Relaxed structures: I4/mmm CaO2(001) on P213 RuGe(100)

2 cells of CaO2(001) on 1 of RuGe(100), with [1-10] along [010]; the film is strained by +4.6% and +4.6% in the plane and −3.9% along its normal. The learned potential PET-MAD placed the film on the substrate, for up to three pairs of terminations. DFT then relaxed up to 6 Å on each side of the interface, with the rest of the substrate held and the rest of the film rigid, and the same atoms of each slab alone.

The interface (12 Ca, 20 Ge, 24 O and 20 Ru atoms), relaxed in r2SCAN+rVV10:
76
Lattice="4.8428 0 0 0 4.8428 0 0 0 56" pbc="T T F"
Ge 0.853 3.149 6.994
Ru 1.576 0.739 7.093
Ge 3.991 0.745 7.719
Ru 3.17 3.103 7.978
Ru 0.627 4.194 9.298
Ge 1.654 1.68 9.384
Ge 3.212 4.062 10.246
Ru 4.229 1.804 10.406
Ru 1.807 0.633 11.637
Ge 0.792 3.213 11.821
Ge 4.051 0.792 12.659
Ru 3.042 3.042 12.829
Ru 0.621 4.222 14.071
Ge 1.629 1.629 14.242
Ge 3.213 4.051 15.08
Ru 4.222 1.8 15.251
Ru 1.8 0.621 16.493
Ge 0.792 3.213 16.664
Ge 4.051 0.792 17.501
Ru 3.042 3.042 17.672
Ru 0.621 4.222 18.914
Ge 1.629 1.629 19.085
Ge 3.213 4.051 19.923
Ru 4.222 1.8 20.094
Ru 1.8 0.621 21.336
Ge 0.792 3.213 21.507
Ge 4.051 0.792 22.344
Ru 3.042 3.042 22.515
Ru 0.621 4.222 23.757
Ge 1.629 1.629 23.928
Ge 3.215 4.055 24.772
Ru 4.224 1.805 24.938
Ru 1.806 0.633 26.162
Ge 0.8 3.215 26.325
Ge 4.064 0.779 27.192
Ru 3.037 3.036 27.345
Ru 0.673 4.178 28.547
Ge 1.605 1.619 28.779
Ge 3.108 4.274 29.522
Ru 4.114 1.681 29.712
O 3.292 3.091 30.875
O 0.238 1.2 31.476
Ca 2.164 1.785 32.67
Ca 4.55 4.145 32.684
O 4.589 1.734 32.815
O 2.148 4.233 33.094
O 2.358 1.888 34.978
O 4.725 4.288 34.968
Ca 2.196 4.202 35.377
Ca 4.543 1.674 35.849
O 1.96 1.533 36.366
O 4.382 3.954 36.366
O 4.385 1.531 38.061
O 1.964 3.952 38.061
Ca 1.963 1.532 38.807
Ca 4.384 3.953 38.807
O 4.382 1.533 39.552
O 1.96 3.954 39.552
O 1.964 1.531 41.247
O 4.385 3.952 41.247
Ca 4.384 1.532 41.993
Ca 1.963 3.953 41.993
O 1.96 1.533 42.739
O 4.382 3.954 42.739
O 4.385 1.531 44.434
O 1.964 3.952 44.434
Ca 1.788 1.663 45.112
Ca 4.21 4.084 45.112
O 3.991 1.854 45.833
O 1.57 4.276 45.833
O 1.781 1.866 47.554
O 4.202 4.287 47.554
Ca 4.156 1.707 48.213
Ca 1.734 4.128 48.213
O 1.636 1.526 49.008
O 4.058 3.948 49.008

The strained slab of I4/mmm CaO2(001) alone (12 Ca and 24 O atoms), relaxed in r2SCAN+rVV10:
36
Lattice="4.8428 0 0 0 4.8428 0 0 0 30.24" pbc="T T F"
O 4.335 1.461 6.548
O 1.914 3.883 6.547
Ca 1.775 1.32 7.325
Ca 4.196 3.742 7.324
O 4.05 1.173 7.991
O 1.628 3.595 7.99
O 1.586 1.135 9.694
O 4.007 3.556 9.693
Ca 4.216 1.342 10.383
Ca 1.794 3.762 10.381
O 1.966 1.508 11.079
O 4.387 3.93 11.079
O 4.391 1.507 12.774
O 1.969 3.928 12.774
Ca 1.969 1.508 13.52
Ca 4.39 3.929 13.52
O 4.387 1.508 14.266
O 1.966 3.93 14.266
O 1.969 1.507 15.961
O 4.391 3.928 15.961
Ca 4.39 1.508 16.707
Ca 1.969 3.929 16.707
O 1.966 1.508 17.452
O 4.387 3.93 17.452
O 4.391 1.507 19.147
O 1.969 3.928 19.147
Ca 1.794 1.639 19.826
Ca 4.215 4.06 19.826
O 3.997 1.83 20.547
O 1.576 4.252 20.547
O 1.787 1.842 22.267
O 4.208 4.263 22.267
Ca 4.162 1.683 22.927
Ca 1.74 4.104 22.927
O 1.642 1.502 23.722
O 4.064 3.924 23.722
